Relaxed structures: Cmcm YSi(010) on P63/mmc BN(0001)

2 cells of YSi(010) on 6 of BN(0001), with [100] along [1-100]; the film is strained by +1.4% and −2.2% in the plane and +0.2% along its normal. The learned potential PET-MAD placed the film on the substrate, for up to three pairs of terminations. DFT then relaxed up to 6 Å on each side of the interface, with the rest of the substrate held and the rest of the film rigid, and the same atoms of each slab alone.

The interface (36 B, 36 N, 12 Si and 12 Y atoms), relaxed in r2SCAN+rVV10:
96
Lattice="0 4.3341 0 -7.5069 0 0 0 0 46.08" pbc="T T F"
N -6.239 0.723 6.649
N -3.737 0.723 6.649
N -1.235 0.723 6.649
B -7.49 1.445 6.65
B -4.988 1.445 6.65
B -2.486 1.445 6.65
N -7.49 2.89 6.649
N -4.988 2.89 6.649
N -2.486 2.89 6.649
B -6.239 3.612 6.65
B -3.737 3.612 6.65
B -1.234 3.612 6.65
B -6.265 0.713 9.973
B -3.763 0.713 9.973
B -1.261 0.713 9.973
N -5.014 1.436 9.973
N -2.512 1.436 9.973
N -0.01 1.436 9.973
B -5.014 2.88 9.973
B -2.512 2.88 9.973
B -0.01 2.88 9.973
N -6.266 3.603 9.973
N -3.763 3.603 9.973
N -1.261 3.603 9.973
N -6.256 0.722 13.341
N -3.753 0.722 13.341
N -1.251 0.722 13.341
B -5.005 1.445 13.341
B -2.502 1.445 13.341
B 0 1.445 13.341
N -5.005 2.889 13.341
N -2.502 2.889 13.341
N 0 2.889 13.341
B -6.256 3.612 13.341
B -3.753 3.612 13.341
B -1.251 3.612 13.341
B -6.256 0.722 16.577
B -3.753 0.722 16.577
B -1.251 0.722 16.577
N -5.005 1.445 16.577
N -2.502 1.445 16.577
N 0 1.445 16.577
B -5.005 2.889 16.577
B -2.502 2.889 16.577
B 0 2.889 16.577
N -6.256 3.612 16.577
N -3.753 3.612 16.577
N -1.251 3.612 16.577
N -6.258 0.731 19.832
N -3.755 0.73 19.833
N -1.253 0.73 19.84
B -5.006 1.452 19.833
B -2.504 1.452 19.84
B -0.002 1.452 19.84
N -5.006 2.897 19.834
N -2.504 2.897 19.84
N -0.002 2.897 19.839
B -6.258 3.62 19.833
B -3.755 3.62 19.834
B -1.253 3.619 19.837
N -5.013 1.5 23.034
N -2.51 1.498 23.049
N -0.01 1.499 23.048
B -5.013 2.941 23.042
B -6.267 0.784 23.075
B -3.76 0.783 23.078
B -1.26 0.784 23.142
B -2.516 2.934 23.147
B -0.003 2.935 23.142
N -6.261 3.667 23.103
N -3.765 3.666 23.109
N -1.259 3.663 23.257
Y -4.999 3.551 26.128
Y -1.246 3.551 26.171
Si -6.876 1.388 26.733
Si -3.123 1.387 26.731
Si -5 1.392 28.341
Si -1.246 1.393 28.375
Y -6.868 3.559 29.035
Y -3.132 3.559 29.035
Y -5 1.392 31.357
Y -1.246 1.392 31.357
Si -6.876 3.559 32.037
Si -3.123 3.559 32.037
Si -5 3.559 33.641
Si -1.246 3.559 33.641
Y -6.877 1.392 34.321
Y -3.123 1.392 34.321
Y -5.002 3.559 36.613
Y -1.249 3.559 36.613
Si -6.881 1.395 37.319
Si -3.128 1.395 37.319
Si -5.005 1.397 38.901
Si -1.252 1.397 38.901
Y -6.883 3.566 39.505
Y -3.13 3.566 39.505

The strained slab of Cmcm YSi(010) alone (12 Si and 12 Y atoms), relaxed in r2SCAN+rVV10:
24
Lattice="0 4.3341 0 -7.5069 0 0 0 0 26.88" pbc="T T F"
Y -4.999 3.601 6.764
Y -1.246 3.601 6.764
Si -6.876 1.434 7.342
Si -3.122 1.434 7.342
Si -4.999 1.433 8.966
Si -1.246 1.433 8.966
Y -6.875 3.6 9.631
Y -3.122 3.6 9.631
Y -4.997 1.431 11.958
Y -1.244 1.431 11.958
Si -6.874 3.599 12.639
Si -3.12 3.599 12.639
Si -4.997 3.599 14.242
Si -1.244 3.599 14.242
Y -6.874 1.431 14.922
Y -3.12 1.431 14.922
Y -5 3.598 17.215
Y -1.246 3.598 17.215
Si -6.879 1.434 17.92
Si -3.125 1.434 17.92
Si -5.002 1.436 19.502
Si -1.249 1.436 19.502
Y -6.88 3.605 20.107
Y -3.127 3.605 20.107
